Relaxed surfaces of ZnGaInSe4 (I-4)

Miller indices refer to the conventional cell with roughly a = 5.7 Å, c = 11.0 Å. A slab's termination, or an adsorbate's site, needn't be the most stable one. Unless it was free, the lattice is the bulk crystal's, which may come from another functional.

A (101) slab (3 Ga, 3 In, 12 Se and 3 Zn atoms), relaxed in r2SCAN with the first 7 atoms held:
21
Lattice="5.7485 0 0 -2.8742 6.2235 0 0 0 28.2909" pbc="T T F"
Se 1.527 5.56 12.269
Zn 2.874 3.569 12.817
Se 1.468 1.605 13.313
Ga 0 6.017 14.092
Se -1.527 4.261 14.763
In 0 2.241 15.366
Se 4.28 0.194 16.022
Se 4.3 1.944 7.074
Zn 5.433 0.275 8.233
Se 1.513 4.308 8.199
Ga 2.959 2.466 8.891
Se 1.438 0.751 9.8
In -0.012 4.851 10.218
Se 4.269 2.859 10.954
Se 1.497 2.86 17.441
Zn 2.9 0.933 17.887
Se -1.271 5.075 18.388
Ga 0.037 3.201 19.323
In 2.541 5.479 19.946
Se 4.18 1.505 19.967
Se 1.286 3.756 21.268

A (100) slab (4 Ga, 4 In, 16 Se and 4 Zn atoms), relaxed in r2SCAN:
28
Lattice="5.7485 0 0 0 11.0401 0 0 0 26.0176" pbc="T T F"
Se 4.256 1.288 7.138
Se 1.623 4.186 7.07
Ga 2.895 2.677 8.393
Zn 5.403 0.46 8.971
In 0.349 5.009 9.035
Se 4.363 9.54 10.021
Se 1.418 1.603 10.097
Se 1.502 7.051 10.147
Se 4.132 3.962 10.207
In 2.84 11.034 11.543
Zn 2.907 5.585 11.585
Ga 5.733 8.293 11.587
Se 1.482 4.038 12.917
Se 4.39 1.522 13.007
Se 4.233 7.042 13.01
Se 1.393 9.558 13.1
Zn 5.716 0.065 14.433
Ga 2.89 2.772 14.43
In 0.034 5.514 14.475
Se 4.491 9.482 15.811
Se 1.373 1.531 15.87
Se 1.456 7.123 15.921
Se 4.26 4.02 15.997
Zn 3.219 5.98 17.047
In 2.526 10.529 16.983
Ga 5.728 8.197 17.625
Se 4.367 6.808 18.879
Se 1.251 9.706 18.948

A (101) slab (3 Ga, 3 In, 12 Se and 3 Zn atoms), relaxed in r2SCAN with the first 9 atoms held:
21
Lattice="5.7485 0 0 -2.8742 6.2235 0 0 0 29.1403" pbc="T T F"
Zn 2.874 3.569 11.773
Se 1.468 1.605 12.269
Ga 0 6.017 13.048
Se -1.527 4.261 13.719
In 0 2.241 14.322
Se 4.28 0.194 14.978
Se 1.527 2.905 16.323
Zn 2.874 0.914 16.872
Se -1.406 5.173 17.367
Se 1.6 4.338 7.263
Se 1.311 0.602 8.292
Ga 2.484 2.566 8.442
In -0.037 4.97 9.127
Se 4.325 2.837 9.942
Se 1.497 5.537 11.25
Ga -0.007 3.33 18.09
Se 4.197 1.622 18.865
In 2.939 5.885 19.429
Se 1.429 3.749 20.063
Zn -0.121 5.094 21.06
Se 1.067 0.146 21.751

A (103) slab (4 Ga, 4 In, 16 Se and 4 Zn atoms), relaxed in r2SCAN with the first 12 atoms held:
28
Lattice="5.7485 0 0 -2.8742 10.2383 0 0 0 26.1548" pbc="T T F"
In 0 2.976 10.72
Se 4.221 5.029 11.203
Ga 0 6.885 11.495
Se -1.406 8.844 11.722
Zn 2.874 0.555 12.27
Se 1.527 2.555 12.786
Se 1.406 6.271 13.369
In 2.874 8.373 13.819
Se 4.221 0.187 14.302
Ga 0 2.044 14.594
Se 4.343 4.002 14.821
Zn 0 5.952 15.369
Se 4.016 5.828 6.993
Se -1.056 10.031 7.202
In -0.401 7.677 7.947
Se 1.483 3.367 8.578
Ga 2.648 1.31 8.71
Zn 2.979 5.349 9.081
Se 1.497 7.352 9.658
Se 4.347 0.796 10.253
Se -1.322 7.994 15.872
Se 1.416 1.437 16.423
In 2.957 3.528 17.052
Se 1.35 5.618 17.412
Ga 2.591 7.645 17.378
Zn 5.367 1.18 18.081
Se 1.713 9.26 18.685
Se 4.32 3.022 19.078

A (102) slab (6 Ga, 6 In, 24 Se and 6 Zn atoms), relaxed in r2SCAN with the first 14 atoms held:
42
Lattice="5.7485 0 0 0 15.9394 0 0 0 24.57" pbc="T T F"
Se 1.468 15.67 11.152
Zn 2.874 1.75 11.31
Se 1.406 7.57 11.277
In 2.874 9.72 11.31
Ga 2.874 13.705 11.31
Se 1.527 3.812 11.428
Se 1.347 11.827 11.384
Se 4.343 5.627 13.142
Ga 0 3.662 13.301
Zn 0 7.647 13.301
Se 4.28 13.467 13.267
In 0 15.616 13.301
Se 4.221 1.784 13.375
Se 4.402 9.709 13.418
Se 1.857 0.081 6.487
Se 1.087 11.918 7.075
Se 1.524 3.861 7.212
Se 1.268 7.811 7.236
Ga 2.658 1.835 7.706
In 2.48 13.841 7.698
Zn 2.55 6.023 7.925
Se 4.316 9.787 9.143
Ga 0.069 7.889 9.237
Zn 0.084 11.723 9.228
Se 4.368 1.609 9.309
In 5.709 3.868 9.355
Se 4.375 13.861 9.445
Se 4.257 5.958 9.562
Se 1.585 11.516 15.017
Se 1.402 3.388 15.222
Ga 2.904 9.399 15.31
Zn 2.848 13.583 15.284
In 2.962 5.556 15.417
Se 1.317 7.627 15.399
Se 1.574 15.673 15.395
In 5.4 11.398 16.622
Zn 5.384 3.479 16.898
Ga 5.512 15.642 16.931
Se 4.103 9.419 17.371
Se 4.272 13.624 17.351
Se 4.239 5.397 17.563
Se 4.633 1.477 17.982
